Relaxed structures: BaBePH

In BaBePH, a fraction x of the P atoms was replaced by As. Every composition used one cell of 12 atoms with 3 of these sites, and the atoms and the lattice relaxed.

BaBePH (P3m1), relaxed in LDA (GPAW):
{"group": "P3m1", "cell": {"a": 3.948, "c": 4.859}, "sites": [["Ba", "1a", 0, 0, 0.998], ["Be", "1b", "1/3", "2/3", 0.5432], ["H", "1b", "1/3", "2/3", 0.8425], ["P", "1c", "2/3", "1/3", 0.4754]]}

BaBePH (P3m1), relaxed in r2SCAN+D3(BJ)-ATM (our DFT code):
{"group": "P3m1", "cell": {"a": 4.001, "c": 4.955}, "sites": [["Ba", "1a", 0, 0, 0.0015], ["Be", "1b", "1/3", "2/3", 0.4519], ["H", "1b", "1/3", "2/3", 0.16], ["P", "1c", "2/3", "1/3", 0.5276]]}

Ba3Be3AsP2H3 (R3), relaxed in r2SCAN (our DFT code):
{"group": "R3", "cell": {"a": 7.025, "c": 14.98}, "sites": [["As", "3a", 0, 0, 0.8232], ["Ba", "9b", 0.0018, 0.3315, 0.9991], ["Be", "9b", 0.0108, 0.6764, 0.1835], ["H", "9b", 0.0047, 0.6697, 0.2802], ["P", "3a", 0, 0, 0.1576], ["P", "3a", 0, 0, 0.4898]]}

Ba3Be3AsP2H3 (R3), relaxed in PBEsol (our DFT code):
{"group": "R3", "cell": {"a": 6.937, "c": 14.698}, "sites": [["As", "3a", 0, 0, 0.8239], ["Ba", "9b", 0.0015, 0.3366, 0.6653], ["Be", "9b", 0.0105, 0.6763, 0.182], ["H", "9b", 0.004, 0.669, 0.2814], ["P", "3a", 0, 0, 0.1583], ["P", "3a", 0, 0, 0.4907]]}

Ba3Be3AsP2H3 (R3), relaxed in LDA (GPAW):
{"group": "R3", "cell": {"a": 6.898, "c": 14.618}, "sites": [["As", "3a", 0, 0, 0.8241], ["Ba", "9b", 0.0014, 0.3366, 0.6655], ["Be", "9b", 0.0103, 0.6761, 0.1817], ["H", "9b", 0.0039, 0.6689, 0.2812], ["P", "3a", 0, 0, 0.1586], ["P", "3a", 0, 0, 0.4909]]}

Ba3Be3AsP2H3 (R3), relaxed in r2SCAN+D3(BJ)-ATM (our DFT code):
{"group": "R3", "cell": {"a": 6.991, "c": 14.911}, "sites": [["As", "3a", 0, 0, 0.8233], ["Ba", "9b", 0.0018, 0.3315, 0.9991], ["Be", "9b", 0.0106, 0.6763, 0.1833], ["H", "9b", 0.0046, 0.6696, 0.2803], ["P", "3a", 0, 0, 0.1578], ["P", "3a", 0, 0, 0.4899]]}

Ba3Be3As2PH3 (R3), relaxed in r2SCAN (our DFT code):
{"group": "R3", "cell": {"a": 7.088, "c": 15.023}, "sites": [["As", "3a", 0, 0, 0.4891], ["As", "3a", 0, 0, 0.8235], ["Ba", "9b", 0.0037, 0.3349, 0.6653], ["Be", "9b", 0.001, 0.6779, 0.1841], ["H", "9b", 0.0014, 0.6717, 0.2806], ["P", "3a", 0, 0, 0.1567]]}

Ba3Be3As2PH3 (R3), relaxed in PBEsol (our DFT code):
{"group": "R3", "cell": {"a": 7.001, "c": 14.737}, "sites": [["As", "3a", 0, 0, 0.4896], ["As", "3a", 0, 0, 0.824], ["Ba", "9b", 0.0034, 0.3351, 0.6648], ["Be", "9b", 0.0009, 0.6775, 0.1827], ["H", "9b", 0.0015, 0.671, 0.2819], ["P", "3a", 0, 0, 0.1574]]}

Ba3Be3As2PH3 (R3), relaxed in LDA (GPAW):
{"group": "R3", "cell": {"a": 6.959, "c": 14.654}, "sites": [["As", "3a", 0, 0, 0.4899], ["As", "3a", 0, 0, 0.8242], ["Ba", "9b", 0.0033, 0.335, 0.665], ["Be", "9b", 0.0008, 0.6773, 0.1824], ["H", "9b", 0.0015, 0.6708, 0.2816], ["P", "3a", 0, 0, 0.1576]]}

Ba3Be3As2PH3 (R3), relaxed in SCAN+rVV10 (VASP):
{"group": "R3", "cell": {"a": 7.059, "c": 14.947}, "sites": [["As", "3a", 0, 0, 0.1569], ["As", "3a", 0, 0, 0.8223], ["Ba", "9b", 0.004, 0.3351, 0.9985], ["Be", "9b", 0.0011, 0.6779, 0.5173], ["H", "9b", 0.0015, 0.6718, 0.6141], ["P", "3a", 0, 0, 0.49]]}

BaBeAsH (P3m1), relaxed in PBEsol (our DFT code):
{"group": "P3m1", "cell": {"a": 4.08, "c": 4.923}, "sites": [["As", "1c", "2/3", "1/3", 0.531], ["Ba", "1a", 0, 0, 0.0073], ["Be", "1b", "1/3", "2/3", 0.4498], ["H", "1b", "1/3", "2/3", 0.1529]]}

BaBeAsH (P3m1), relaxed in LDA (GPAW):
{"group": "P3m1", "cell": {"a": 4.053, "c": 4.894}, "sites": [["As", "1c", "2/3", "1/3", 0.4699], ["Ba", "1a", 0, 0, 0.9934], ["Be", "1b", "1/3", "2/3", 0.5493], ["H", "1b", "1/3", "2/3", 0.8465]]}
